Relaxed point defects in Na2NbBiO6 (R3)

Each is one defect in a periodic cell, named by the atoms that it adds and removes. Nearby atoms may have rearranged, and its site needn't be the most stable one. Unless it was free, the lattice is the bulk crystal's, which may come from another functional.

One O vacancy (Bi8Na16Nb8O47), relaxed in r2SCAN:
79
Lattice="5.4943 9.5164 0 0 -19.0328 0 0 6.3443 -10.4159" pbc="T T T"
Na 2.667 -4.881 -10.068
Na 0.019 -9.5 -10.02
Na 2.758 4.761 -10.047
Na 5.434 9.534 -9.983
O 3.65 -2.974 -9.18
O 0.966 -11.495 -9.072
O 0.596 4.708 -9.05
O 3.845 6.61 -9.052
O 0.612 -4.75 -8.969
O 1.093 -1.778 -8.977
O 1.105 1.853 -8.962
O 3.865 2.894 -9.006
O 1.084 -7.645 -8.924
O 3.862 -6.663 -8.936
O 3.396 -0.039 -8.929
O 3.273 9.409 -8.833
Nb 5.277 -3.184 -8.364
Nb 2.797 1.615 -8.088
Nb 5.431 6.434 -8.132
Nb 2.735 -7.967 -7.976
Bi 0.047 -6.258 -7.595
Bi 2.718 -1.556 -7.574
Bi 0.027 3.187 -7.612
Bi 2.702 7.915 -7.372
O 4.677 -1.928 -6.846
O 1.856 -6.547 -6.675
O 5.075 -4.486 -6.723
O 1.711 -3.069 -6.712
O 4.327 1.848 -6.673
O 1.86 2.872 -6.705
O 4.816 4.982 -6.705
O 4.734 7.65 -6.72
O 2.172 0.187 -6.638
O 4.343 11.337 -6.618
O 2.158 -9.206 -6.536
Na 2.853 -4.754 -5.673
Na 0.023 0.046 -5.651
Na 5.477 0.083 -5.675
Na 2.877 4.558 -5.56
Na 0.072 -3.166 -4.882
Na 2.744 -7.862 -4.773
Na 5.384 -3.182 -4.778
Na 2.741 1.561 -4.807
O 1.088 -14.553 -3.777
O 1.054 -10.84 -3.83
O 3.831 -9.793 -3.789
O 0.583 -7.953 -3.76
O 3.812 -6.027 -3.769
O 3.307 -3.196 -3.778
O 1.051 -1.288 -3.783
O 3.839 -0.29 -3.795
O 0.586 1.567 -3.759
O 3.313 6.305 -3.824
O 1.075 -5.041 -3.746
O 3.79 3.428 -3.737
Nb 2.738 -11.117 -2.937
Nb 5.486 -6.349 -2.88
Nb 2.725 -1.586 -2.898
Nb 5.487 3.158 -2.86
Bi 2.733 -4.757 -2.37
Bi 5.481 -0.018 -2.399
Bi 2.733 4.746 -2.376
Bi 5.474 9.509 -2.381
O 2.083 -12.538 -1.518
O 1.819 -9.864 -1.528
O 4.817 -7.778 -1.494
O 1.539 -6.178 -1.46
O 4.565 -5.079 -1.473
O 2.092 -3.008 -1.489
O 4.296 -1.446 -1.506
O 1.822 -0.318 -1.496
O 4.86 1.722 -1.467
O 1.537 3.328 -1.471
O 4.552 4.427 -1.461
O 4.291 8.054 -1.517
Na 2.683 -7.945 -0.454
Na 5.478 -3.174 -0.424
Na 2.736 1.566 -0.35
Na 5.489 6.326 -0.441
